Relaxed structures from a DFT study of interstitial F in a stack of monoclinic ZrO2(010) between TiN(001) electrodes

They can include metastable forms and reference structures, such as a clean host or a free molecule. Learned potentials proposed many of the starting structures, and made any amorphous part.

A periodic cell (FN60O112Ti60Zr56, net moment 0.7 μB), relaxed in r2SCAN:
289
Lattice="10.6607 0 0 3.6445 10.1684 0 0.1102 0.0105 29.9772" pbc="T T T"
Ti 9.596 1.45 0.015
Ti 5.566 2.349 0.022
N 5.855 4.384 0.044
Ti 3.78 4.819 0.044
N 12.339 5.217 0.04
Ti 10.255 5.686 0.025
N 8.209 6.069 -0.002
Ti 6.169 6.474 0.049
Ti 4.46 8.935 0.038
Ti 3.156 0.566 0.072
N 7.582 1.865 0.058
Ti 7.89 3.97 0.093
Ti 12.634 7.24 0.078
N 10.602 7.752 0.066
Ti 8.532 8.115 0.08
N 6.464 8.613 0.059
Ti 10.867 9.914 0.096
Ti 5.201 0.139 2.103
N 3.126 0.57 2.092
Ti 1.055 0.977 2.054
N 9.653 1.41 2.084
Ti 7.591 1.839 2.144
N 5.511 2.266 2.099
Ti 3.432 2.705 2.093
N 1.377 3.098 2.073
Ti 9.984 3.515 2.057
N 7.91 3.956 2.104
Ti 5.827 4.375 2.144
N 3.757 4.801 2.108
Ti 12.343 5.214 2.128
N 10.279 5.639 2.113
Ti 8.214 6.079 2.15
N 6.146 6.491 2.117
Ti 4.079 6.907 2.128
N 12.669 7.332 2.124
Ti 10.609 7.746 2.145
N 8.532 8.188 2.131
Ti 6.454 8.612 2.132
N 4.389 9.029 2.092
Ti 12.977 9.464 2.059
N 10.915 9.879 2.138
N 5.194 0.136 4.2
Ti 3.114 0.567 4.181
N 1.056 0.985 4.185
Ti 9.66 1.404 4.199
N 7.584 1.829 4.216
Ti 5.509 2.257 4.217
N 3.439 2.679 4.187
Ti 1.361 3.102 4.215
N 9.967 3.522 4.21
Ti 7.909 3.946 4.225
N 5.83 4.37 4.228
Ti 3.758 4.791 4.209
N 12.348 5.216 4.238
Ti 10.285 5.632 4.244
N 8.214 6.063 4.234
Ti 6.146 6.484 4.231
N 4.077 6.912 4.215
Ti 12.662 7.344 4.227
Ti 8.532 8.182 4.228
N 6.458 8.61 4.222
Ti 4.374 9.045 4.209
N 12.982 9.457 4.222
Ti 10.933 9.866 4.226
N 10.597 7.758 4.251
Ti 5.183 0.122 6.282
N 3.117 0.555 6.31
Ti 1.047 0.997 6.307
N 9.65 1.407 6.336
Ti 7.591 1.799 6.289
N 5.507 2.245 6.297
Ti 3.422 2.657 6.275
N 1.366 3.104 6.321
N 7.895 3.934 6.328
Ti 5.823 4.384 6.334
N 3.761 4.79 6.308
Ti 8.219 6.06 6.319
N 6.146 6.492 6.326
Ti 4.071 6.919 6.298
N 12.668 7.342 6.338
N 8.521 8.177 6.337
Ti 6.456 8.605 6.318
N 4.391 9.04 6.317
N 10.911 9.872 6.33
Ti 9.963 3.524 6.362
Ti 12.367 5.225 6.372
N 10.282 5.637 6.352
Ti 10.593 7.76 6.372
Ti 12.988 9.455 6.382
Ti 5.477 2.183 8.306
N 5.184 0.127 8.367
Ti 3.129 0.592 8.43
N 1.046 1.017 8.395
Ti 9.638 1.469 8.422
N 7.557 1.796 8.389
N 3.439 2.661 8.365
Ti 1.398 3.059 8.388
Ti 7.859 3.884 8.382
Ti 3.818 4.749 8.357
Ti 10.203 5.592 8.402
N 8.219 6.036 8.396
Ti 6.147 6.497 8.398
N 4.085 6.912 8.376
Ti 12.76 7.36 8.394
Ti 8.454 8.216 8.389
Ti 4.463 9.032 8.377
Ti 10.849 9.947 8.378
N 5.838 4.348 8.511
N 12.391 5.237 8.492
N 10.571 7.753 8.528
N 6.46 8.602 8.517
N 13.012 9.479 8.546
N 9.93 3.533 8.57
F 5.554 2.116 10.346
O 2.979 0.488 10.406
O 3.857 4.653 10.45
O 6.187 6.486 10.447
O 4.459 9.034 10.431
O 1.278 3.273 10.476
O 7.695 3.575 10.55
O 11.023 9.781 10.457
O 9.466 1.488 10.641
O 10.489 5.603 10.571
O 12.596 7.446 10.607
O 8.413 8.182 10.568
Zr 1.99 5.324 10.681
Zr 10.345 7.781 10.704
Zr 5.825 4.565 10.828
Zr 13.222 9.508 10.764
Zr 6.41 8.535 11.019
Zr 9.658 3.711 11.161
Zr 7.266 1.474 11.52
Zr 1.853 1.623 11.579
O 8.829 5.081 12.539
O 5.884 2.7 12.61
O 6.098 0.212 12.744
O 0.683 0.386 12.729
O 10.971 3.016 12.702
O 5.355 7.766 12.747
O 12.353 9.981 12.695
O 5.58 5.182 12.8
O 2.456 5.362 12.788
O 10.652 7.566 12.782
O 6.959 9.855 12.759
O 8.382 2.483 12.948
O 2.931 2.45 13.025
Zr 4.586 1.248 13.669
Zr 9.886 1.37 13.791
Zr 4.133 6.259 13.754
Zr 9.436 6.303 13.916
Zr 1.526 3.913 14.143
Zr 6.602 3.893 14.119
Zr 10.913 9.242 14.08
Zr 5.582 9.231 14.162
O 9.113 8.146 14.737
O 3.846 8.024 14.774
O 4.965 2.897 14.957
O 10.386 2.863 15.126
O 10.812 5.379 15.074
O 8.033 5.366 15.211
O 8.717 0.336 15.255
O 3.41 0.382 15.27
O 6.06 0.356 15.334
O 2.794 5.348 15.295
O 5.371 5.388 15.305
O 0.715 0.323 15.365
O 11.853 8.015 15.591
O 6.526 8.051 15.634
O 2.265 2.902 15.667
O 7.533 2.883 15.654
Zr 8.294 9.147 16.314
Zr 13.623 9.097 16.298
Zr 9.232 3.922 16.354
Zr 3.965 3.971 16.393
Zr 11.966 6.304 16.729
Zr 2.055 1.181 16.816
Zr 7.375 1.181 16.817
Zr 6.614 6.315 16.755
O 2.996 7.358 17.429
O 8.348 7.372 17.403
O 3.796 2.261 17.555
O 9.095 2.265 17.562
O 10.504 4.925 17.724
O 2.509 4.894 17.924
O 5.176 4.906 17.855
O 7.829 4.911 17.906
O 4.265 9.942 17.855
O 6.931 9.975 17.935
O 9.595 9.971 17.858
O 12.267 9.961 17.929
O 1.103 2.276 18.232
O 6.454 2.29 18.26
O 5.664 7.344 18.282
O 11.005 7.35 18.261
Zr 3.911 6.276 18.936
Zr 9.258 6.284 18.905
Zr 4.752 1.194 18.991
Zr 10.067 1.159 18.973
Zr 6.534 4.025 19.385
Zr 11.867 3.997 19.364
Zr 5.674 9.079 19.39
Zr 10.989 9.088 19.406
O 4.802 2.942 20.086
O 10.124 2.911 20.07
O 3.912 8.004 20.081
O 9.238 8.004 20.087
O 2.623 5.416 20.448
O 7.964 5.403 20.432
O 10.624 5.388 20.427
O 0.822 0.298 20.489
O 3.484 0.29 20.504
O 6.144 0.3 20.526
O 8.798 0.29 20.525
O 5.291 5.41 20.515
O 2.144 2.914 20.808
O 7.42 2.919 20.871
O 6.605 8.026 20.899
O 11.871 8.014 20.907
Zr 3.853 4.007 21.522
Zr 9.174 3.957 21.498
Zr 13.654 9.029 21.541
Zr 8.341 9.051 21.577
Zr 2.098 1.167 21.989
Zr 11.872 6.242 21.979
Zr 6.575 6.285 22.004
Zr 7.374 1.246 22.088
O 3.799 2.315 22.661
O 9.101 2.282 22.706
O 2.851 7.369 22.725
O 8.275 7.375 22.823
O 10.485 4.807 22.929
O 4.219 9.943 22.986
O 9.516 10.082 23.017
O 2.469 4.836 23.096
O 5.141 4.857 23.066
O 7.775 4.863 23.091
O 1.028 2.282 23.311
O 5.469 7.372 23.32
O 6.869 10.122 23.372
O 10.875 7.287 23.47
O 12.133 10.104 23.474
O 6.435 2.356 23.563
Zr 10.147 1.197 24.147
Zr 9.269 5.974 24.119
Zr 3.834 6.226 24.152
Zr 4.713 1.43 24.259
Zr 10.6 9.028 24.533
Zr 12.054 3.816 24.622
Zr 5.517 8.976 24.585
Zr 6.38 4.22 24.697
O 2.758 2.622 25.479
O 10.232 2.652 25.518
O 10.646 5.015 25.545
O 4.016 7.802 25.497
O 5.633 0.081 25.613
O 0.843 0.303 25.592
O 5.186 5.555 25.618
O 2.395 5.666 25.609
O 5.188 2.889 25.652
O 7.951 5.232 25.672
O 9.632 7.405 25.651
O 6.902 8.293 25.803
O 11.963 8.675 25.961
Zr 11.5 6.648 26.535
Zr 7.817 6.984 26.905
Zr 3.776 2.978 27.313
Zr 4.302 6.745 27.293
Zr 10.156 3.632 27.399
Zr 1.292 0.828 27.598
Zr 5.408 0.158 27.717
O 3.329 0.822 27.716
O 9.886 1.322 27.838
O 1.475 2.991 27.829
Zr 12.881 9.443 27.764
O 3.853 4.855 27.948
O 10.359 5.645 27.923
O 12.917 7.288 27.93
O 4.375 9.002 27.919
O 5.538 2.197 28.019
O 6.188 6.573 27.98
O 8.697 8.324 28.044
O 11.005 10.038 28.021
N 10.066 3.547 29.816
N 1.192 0.958 29.856
N 3.551 2.727 29.904
N 4.195 6.912 29.924
N 13.066 9.455 29.91
N 5.3 0.162 29.959
Ti 1.48 3.203 29.967

A periodic cell (FN60O112Ti60Zr56, net moment 0.7 μB), relaxed in r2SCAN:
289
Lattice="10.6607 0 0 3.6445 10.1684 0 0.1102 0.0105 29.9772" pbc="T T T"
Ti 9.572 1.479 0.015
Ti 5.532 2.375 0.032
N 5.824 4.415 0.046
Ti 3.752 4.844 0.045
N 12.307 5.247 0.038
Ti 10.224 5.717 0.015
Ti 6.138 6.503 0.05
Ti 4.436 8.972 0.037
Ti 3.126 0.602 0.072
N 7.554 1.895 0.063
Ti 7.858 3.995 0.091
Ti 12.607 7.266 0.078
N 10.575 7.783 0.061
Ti 8.503 8.156 0.079
N 6.434 8.647 0.059
Ti 10.84 9.954 0.097
Ti 5.173 0.179 2.105
N 3.096 0.606 2.097
Ti 1.024 1.013 2.051
N 9.622 1.444 2.088
Ti 7.559 1.873 2.147
N 5.479 2.301 2.112
Ti 3.4 2.74 2.099
N 1.346 3.131 2.075
Ti 9.952 3.545 2.063
N 7.878 3.989 2.101
Ti 5.795 4.405 2.146
N 3.725 4.834 2.111
Ti 12.31 5.247 2.126
N 10.247 5.674 2.101
Ti 8.181 6.114 2.14
N 6.114 6.525 2.111
Ti 4.048 6.939 2.128
N 12.638 7.367 2.123
Ti 10.579 7.785 2.138
N 8.501 8.226 2.127
Ti 6.423 8.651 2.135
N 4.357 9.065 2.091
Ti 12.943 9.503 2.061
N 10.883 9.916 2.145
N 5.16 0.181 4.215
Ti 3.08 0.612 4.191
N 1.023 1.023 4.195
Ti 9.628 1.435 4.211
N 7.549 1.869 4.237
Ti 5.473 2.296 4.224
N 3.407 2.717 4.208
Ti 1.334 3.133 4.215
N 9.934 3.557 4.194
Ti 7.87 3.981 4.221
N 5.794 4.407 4.234
Ti 3.723 4.822 4.214
N 12.315 5.254 4.231
Ti 10.248 5.674 4.235
N 8.178 6.103 4.213
Ti 6.112 6.521 4.218
N 4.04 6.95 4.208
Ti 12.627 7.386 4.225
N 10.562 7.802 4.238
Ti 8.498 8.23 4.222
N 6.423 8.651 4.215
Ti 4.342 9.091 4.21
N 12.949 9.496 4.224
Ti 10.896 9.913 4.239
Ti 5.148 0.2 6.31
N 3.082 0.603 6.33
Ti 1.02 1.044 6.333
Ti 7.541 1.849 6.331
Ti 3.401 2.7 6.314
N 1.335 3.144 6.327
Ti 9.923 3.543 6.32
N 7.857 3.973 6.325
Ti 5.78 4.406 6.347
N 3.721 4.832 6.312
N 10.243 5.679 6.305
Ti 8.164 6.093 6.288
N 6.105 6.533 6.307
Ti 4.033 6.958 6.282
N 12.628 7.383 6.337
N 8.484 8.23 6.315
Ti 6.42 8.655 6.302
N 4.355 9.082 6.316
N 10.874 9.925 6.329
N 9.616 1.445 6.35
N 5.471 2.291 6.357
Ti 12.331 5.26 6.354
Ti 10.557 7.825 6.351
Ti 12.958 9.501 6.382
Ti 10.177 5.64 8.288
N 8.182 6.087 8.344
N 5.15 0.182 8.407
Ti 9.634 1.507 8.433
Ti 5.426 2.243 8.443
N 3.392 2.715 8.421
Ti 1.328 3.157 8.39
N 9.917 3.58 8.445
Ti 7.89 3.944 8.389
Ti 3.715 4.846 8.372
Ti 6.112 6.557 8.369
N 4.037 6.955 8.352
Ti 12.695 7.368 8.384
Ti 8.415 8.256 8.351
Ti 4.418 9.032 8.369
Ti 10.823 9.976 8.358
Ti 3.091 0.624 8.453
N 1.011 1.062 8.456
N 7.531 1.844 8.503
N 5.798 4.412 8.472
N 10.53 7.805 8.499
N 6.42 8.642 8.47
N 12.306 5.3 8.552
N 12.981 9.496 8.57
O 2.952 0.416 10.448
O 3.763 4.851 10.427
F 10.137 5.714 10.439
O 6.185 6.537 10.394
O 4.432 8.939 10.413
O 11.771 3.404 10.541
O 7.821 3.745 10.546
O 8.371 8.215 10.493
O 11.024 9.845 10.479
O 5.569 2.419 10.593
O 12.48 7.431 10.641
O 9.506 1.474 10.664
Zr 5.783 4.576 10.67
Zr 10.3 7.956 10.65
Zr 13.253 9.493 10.823
Zr 12.578 5.334 10.878
Zr 6.403 8.502 11.044
Zr 7.272 1.618 11.189
Zr 1.722 1.606 11.437
Zr 9.624 3.755 11.575
O 0.765 0.172 12.647
O 10.976 5.093 12.599
O 5.625 4.72 12.735
O 10.479 7.779 12.704
O 6.212 0.668 12.804
O 2.939 2.328 12.832
O 10.977 2.647 12.76
O 8.423 5.095 12.785
O 2.774 5.266 12.803
O 5.453 7.565 12.773
O 7.103 9.593 12.813
O 12.46 9.847 12.777
O 8.28 2.53 12.877
Zr 4.466 1.183 13.671
Zr 9.979 1.177 13.798
Zr 4.334 6.118 13.769
Zr 9.668 6.245 13.867
Zr 1.525 3.984 14.051
Zr 7.022 4.053 14.085
Zr 10.913 9.294 14.117
Zr 5.638 9.101 14.167
O 5.04 2.866 14.696
O 3.971 7.91 14.825
O 9.324 8.007 14.894
O 10.326 2.834 15.072
O 10.917 5.319 15.227
O 0.717 0.277 15.284
O 3.418 0.293 15.257
O 8.72 0.318 15.293
O 2.921 5.276 15.288
O 5.583 5.314 15.253
O 8.218 5.358 15.299
O 6.061 0.296 15.38
O 11.958 7.97 15.533
O 2.304 2.834 15.554
O 6.636 7.965 15.625
O 7.55 2.894 15.682
Zr 4.087 3.844 16.247
Zr 13.655 9.021 16.273
Zr 8.348 9.067 16.336
Zr 9.338 3.873 16.411
Zr 2.08 1.173 16.779
Zr 7.405 1.161 16.826
Zr 6.688 6.252 16.799
Zr 12.027 6.264 16.775
O 3.865 2.193 17.459
O 3.033 7.334 17.454
O 8.357 7.351 17.5
O 9.126 2.214 17.584
O 5.214 4.844 17.793
O 10.551 4.883 17.808
O 4.304 9.916 17.811
O 2.547 4.849 17.92
O 9.627 9.93 17.885
O 12.3 9.921 17.938
O 6.954 9.95 17.924
O 7.878 4.865 17.95
O 1.148 2.249 18.212
O 6.481 2.249 18.273
O 5.688 7.292 18.267
O 11.031 7.325 18.253
Zr 3.953 6.198 18.912
Zr 9.3 6.242 18.95
Zr 10.109 1.105 18.974
Zr 4.772 1.152 18.983
Zr 6.562 3.979 19.39
Zr 11.906 3.966 19.371
Zr 5.708 9.033 19.37
Zr 11.025 9.063 19.413
O 4.802 2.911 20.057
O 10.159 2.865 20.077
O 3.954 7.949 20.068
O 9.298 7.961 20.131
O 2.654 5.375 20.447
O 0.86 0.248 20.47
O 3.513 0.249 20.499
O 6.17 0.275 20.529
O 8.834 0.25 20.534
O 10.661 5.345 20.462
O 5.324 5.363 20.501
O 7.998 5.365 20.462
O 2.17 2.868 20.812
O 7.441 2.885 20.882
O 6.642 7.983 20.881
O 11.916 7.97 20.899
Zr 9.209 3.913 21.509
Zr 3.874 3.97 21.521
Zr 13.7 8.972 21.521
Zr 8.366 9.019 21.579
Zr 2.118 1.129 21.988
Zr 6.6 6.25 22.005
Zr 11.894 6.214 21.995
Zr 7.399 1.21 22.099
O 9.125 2.245 22.711
O 3.823 2.278 22.655
O 2.871 7.339 22.734
O 8.284 7.347 22.837
O 10.499 4.775 22.958
O 4.241 9.908 22.976
O 9.534 10.056 23.02
O 2.489 4.803 23.094
O 5.16 4.828 23.062
O 7.79 4.833 23.109
O 1.05 2.249 23.307
O 5.486 7.342 23.314
O 6.892 10.09 23.375
O 10.886 7.261 23.479
O 12.141 10.084 23.503
O 6.458 2.327 23.571
Zr 10.173 1.154 24.147
Zr 9.272 5.95 24.133
Zr 3.852 6.194 24.155
Zr 4.734 1.403 24.256
Zr 10.603 9.005 24.541
Zr 12.047 3.797 24.616
Zr 5.561 8.933 24.592
Zr 6.392 4.193 24.707
O 2.75 2.624 25.487
O 10.251 2.623 25.513
O 4.032 7.784 25.492
O 5.624 0.054 25.617
O 0.887 0.281 25.581
O 5.187 2.86 25.649
O 10.651 4.99 25.568
O 5.185 5.518 25.626
O 2.39 5.662 25.599
O 7.967 5.185 25.699
O 9.641 7.383 25.661
O 6.925 8.199 25.798
O 11.96 8.667 25.975
Zr 11.505 6.64 26.541
Zr 7.857 6.934 26.958
Zr 3.763 2.999 27.306
Zr 4.299 6.758 27.295
Zr 10.126 3.64 27.381
Zr 1.27 0.855 27.576
Zr 5.389 0.185 27.718
O 3.306 0.849 27.721
O 9.864 1.341 27.832
O 1.446 3.019 27.824
Zr 12.857 9.455 27.778
O 10.295 5.673 27.91
O 12.909 7.298 27.935
O 4.351 9.03 27.918
O 5.515 2.227 28.027
O 3.83 4.876 27.952
O 6.177 6.587 27.985
O 8.673 8.358 28.043
O 10.986 10.074 28.019
N 10.035 3.575 29.811
N 1.163 0.989 29.856
N 3.522 2.756 29.908
N 4.169 6.942 29.926
N 13.039 9.484 29.917
N 5.272 0.194 29.961
Ti 1.45 3.227 29.966
N 8.289 6.113 29.962
